Relaxed structures: R-3m Cs2O(0001) on F-43m GaAs(111)B

4 cells of Cs2O(0001) on 4 of GaAs(111)B, with [2-1-10] along [10-1]; the film is strained by −3.8% and −3.8% in the plane and +4.6% along its normal. The learned potential PET-MAD placed the film on the substrate, for up to three pairs of terminations. DFT then relaxed up to 6 Å on each side of the interface, with the rest of the substrate held and the rest of the film rigid, and the same atoms of each slab alone.

The interface (28 As, 24 Cs, 28 Ga and 12 O atoms), relaxed in r2SCAN+rVV10:
92
Lattice="7.9899 0 0 -3.9949 6.9194 0 0 0 53.76" pbc="T T F"
Ga 3.992 2.481 7.002
Ga -2.154 5.673 7.002
Ga 2.153 5.671 6.998
As -0.003 0.291 7.086
As -1.746 3.308 7.084
As 1.741 3.31 7.083
As 0 6.915 7.146
Ga 0.002 0.004 9.567
Ga -1.991 3.454 9.567
Ga 1.993 3.455 9.564
Ga 0.003 6.918 9.642
As 1.993 1.155 10.431
As 6.001 1.155 10.432
As 0.002 4.604 10.431
As 3.996 4.611 10.421
Ga 1.998 1.153 12.868
Ga 5.992 1.153 12.868
Ga 0 4.613 12.868
Ga 3.995 4.613 12.868
As 0 2.307 13.684
As 3.995 2.307 13.684
As -1.998 5.766 13.684
As 1.998 5.766 13.684
Ga 0 2.307 16.13
Ga 3.995 2.307 16.13
Ga -1.998 5.766 16.13
Ga 1.998 5.766 16.13
As 0 0 16.946
As 3.995 0 16.946
As -1.997 3.46 16.946
As 1.997 3.46 16.946
Ga 0 0 19.392
Ga 3.995 0 19.392
Ga -1.997 3.46 19.392
Ga 1.997 3.46 19.392
As 1.998 1.153 20.207
As 5.992 1.153 20.207
As 0 4.613 20.207
As 3.995 4.613 20.207
Ga 1.998 1.153 22.654
Ga 5.992 1.153 22.654
Ga 0 4.613 22.654
Ga 3.995 4.613 22.654
As 3.997 2.311 23.447
As -2 5.762 23.446
As -0.002 2.308 23.453
As 1.99 5.77 23.525
Ga -0.085 2.355 25.895
Ga 4.105 2.379 25.883
Ga -2.005 5.631 25.882
Ga 2.009 5.755 26.026
As 3.947 0.026 26.744
As 0.051 0.009 26.816
As 2.014 3.407 26.822
As -1.984 3.45 26.998
Ga 2.015 1.138 27.897
Cs 2.002 5.761 30.345
Cs -0.034 2.326 30.464
Cs 4.047 2.324 30.465
Cs -1.992 5.71 30.466
O 2.006 1.147 32.141
O 6 1.154 32.133
O 0.001 4.606 32.132
O 4.002 4.607 32.123
Cs 2.01 3.46 33.614
Cs 0.019 6.908 33.616
Cs 4.001 6.907 33.613
Cs -1.99 3.455 33.652
Cs 2.008 1.157 37.129
Cs 6.003 1.157 37.129
Cs 0.01 4.617 37.129
Cs 4.005 4.617 37.129
O 0.01 0.005 38.71
O 4.005 0.005 38.71
O -1.988 3.464 38.71
O 2.007 3.464 38.71
Cs 0.01 2.31 40.288
Cs 4.005 2.31 40.288
Cs -1.987 5.77 40.288
Cs 2.008 5.77 40.288
Cs 0.01 0.02 43.841
Cs 4.005 0.02 43.841
Cs -1.988 3.48 43.841
Cs 2.007 3.48 43.841
O 0.01 2.314 45.388
O 4.005 2.314 45.388
O -1.987 5.774 45.388
O 2.008 5.774 45.388
Cs 2.01 1.161 46.983
Cs 6.005 1.161 46.983
Cs 0.012 4.621 46.983
Cs 4.007 4.621 46.983

The strained slab of R-3m Cs2O(0001) alone (24 Cs and 12 O atoms), relaxed in r2SCAN+rVV10:
36
Lattice="7.9899 0 0 -3.9949 6.9194 0 0 0 30.24" pbc="T T F"
Cs 0.037 2.324 6.856
Cs 4.025 2.323 6.857
Cs -1.965 5.781 6.86
Cs 2.033 5.782 6.856
O 2.027 1.173 8.434
O 6.021 1.174 8.426
O 0.032 4.633 8.431
O 4.026 4.634 8.435
Cs 0.025 0.025 10.004
Cs 4.024 0.021 10.003
Cs -1.966 3.479 10.003
Cs 2.029 3.483 10.006
Cs 2.009 1.176 13.503
Cs 6.004 1.176 13.503
Cs 0.012 4.636 13.503
Cs 4.007 4.636 13.503
O 0.011 0.024 15.084
O 4.006 0.024 15.084
O -1.986 3.484 15.084
O 2.009 3.484 15.084
Cs 0.012 2.33 16.661
Cs 4.007 2.33 16.661
Cs -1.985 5.789 16.661
Cs 2.01 5.789 16.661
Cs 0.011 0.039 20.215
Cs 4.006 0.039 20.215
Cs -1.986 3.499 20.215
Cs 2.009 3.499 20.215
O 0.012 2.333 21.762
O 4.007 2.333 21.762
O -1.985 5.793 21.762
O 2.01 5.793 21.762
Cs 2.011 1.18 23.357
Cs 6.006 1.18 23.357
Cs 0.014 4.64 23.357
Cs 4.009 4.64 23.357

The interface (28 As, 24 Cs, 28 Ga and 12 O atoms), relaxed in r2SCAN+rVV10:
92
Lattice="7.9899 0 0 -3.9949 6.9194 0 0 0 56" pbc="T T F"
As -2.003 5.761 7.028
Ga -2.003 3.704 8.586
Ga -3.782 6.794 8.595
Ga -0.223 6.79 8.597
As 5.984 1.148 9.115
Ga 1.994 3.463 9.47
As 1.994 1.129 9.734
As -0.03 4.619 9.735
As 4.017 4.624 9.738
Ga 5.992 1.155 11.832
Ga 1.997 1.166 12.156
Ga 0.011 4.606 12.156
Ga 3.985 4.607 12.159
As 0 2.307 12.89
As 3.995 2.307 12.89
As -1.998 5.766 12.89
As 1.998 5.766 12.89
Ga 0 2.307 15.337
Ga 3.995 2.307 15.337
Ga -1.998 5.766 15.337
Ga 1.998 5.766 15.337
As 0 0 16.152
As 3.995 0 16.152
As -1.997 3.46 16.152
As 1.997 3.46 16.152
Ga 0 0 18.598
Ga 3.995 0 18.598
Ga -1.997 3.46 18.598
Ga 1.997 3.46 18.598
As 1.998 1.153 19.414
As 5.992 1.153 19.414
As 0 4.613 19.414
As 3.995 4.613 19.414
Ga 1.998 1.153 21.86
Ga 5.992 1.153 21.86
Ga 0 4.613 21.86
Ga 3.995 4.613 21.86
As 0 2.307 22.676
As 3.995 2.307 22.676
As -1.998 5.766 22.676
As 1.998 5.766 22.676
Ga -0.011 2.295 25.129
Ga 3.985 2.312 25.128
Ga -2.018 5.779 25.131
Ga 2.003 5.782 25.129
As 7.982 0.005 25.929
As 1.973 3.474 25.947
As -1.995 3.471 25.955
As -0.008 6.912 25.955
Ga 2.384 3.237 28.337
Ga 7.982 0.005 28.359
Ga 3.983 0.446 28.356
Ga 5.601 3.248 28.355
As 1.922 1.139 29.431
As 6.049 1.121 29.437
As 3.971 4.687 29.43
Cs 3.982 0.01 32.612
Cs 7.98 0.007 32.64
Cs 1.984 3.471 32.611
Cs 5.979 3.468 32.612
O 1.988 1.174 34.328
O 5.965 1.171 34.325
O -0.021 4.627 34.32
O 3.975 4.615 34.328
Cs -0.028 2.329 35.806
Cs 3.969 2.326 35.815
Cs -2.021 5.785 35.807
Cs 1.967 5.782 35.807
Cs 1.973 1.174 39.297
Cs 5.968 1.174 39.297
Cs -0.024 4.633 39.297
Cs 3.971 4.633 39.297
O -0.024 2.328 40.878
O 3.971 2.328 40.878
O -2.021 5.788 40.878
O 1.974 5.788 40.878
Cs 3.971 0.02 42.456
Cs 7.966 0.02 42.456
Cs 1.974 3.48 42.456
Cs 5.969 3.48 42.456
Cs -0.01 2.336 46.009
Cs 3.985 2.336 46.009
Cs -2.008 5.795 46.009
Cs 1.987 5.795 46.009
O 3.974 0.022 47.556
O 7.969 0.022 47.556
O 1.977 3.482 47.556
O 5.972 3.482 47.556
Cs 1.978 1.174 49.151
Cs 5.973 1.174 49.151
Cs -0.02 4.633 49.151
Cs 3.975 4.633 49.151
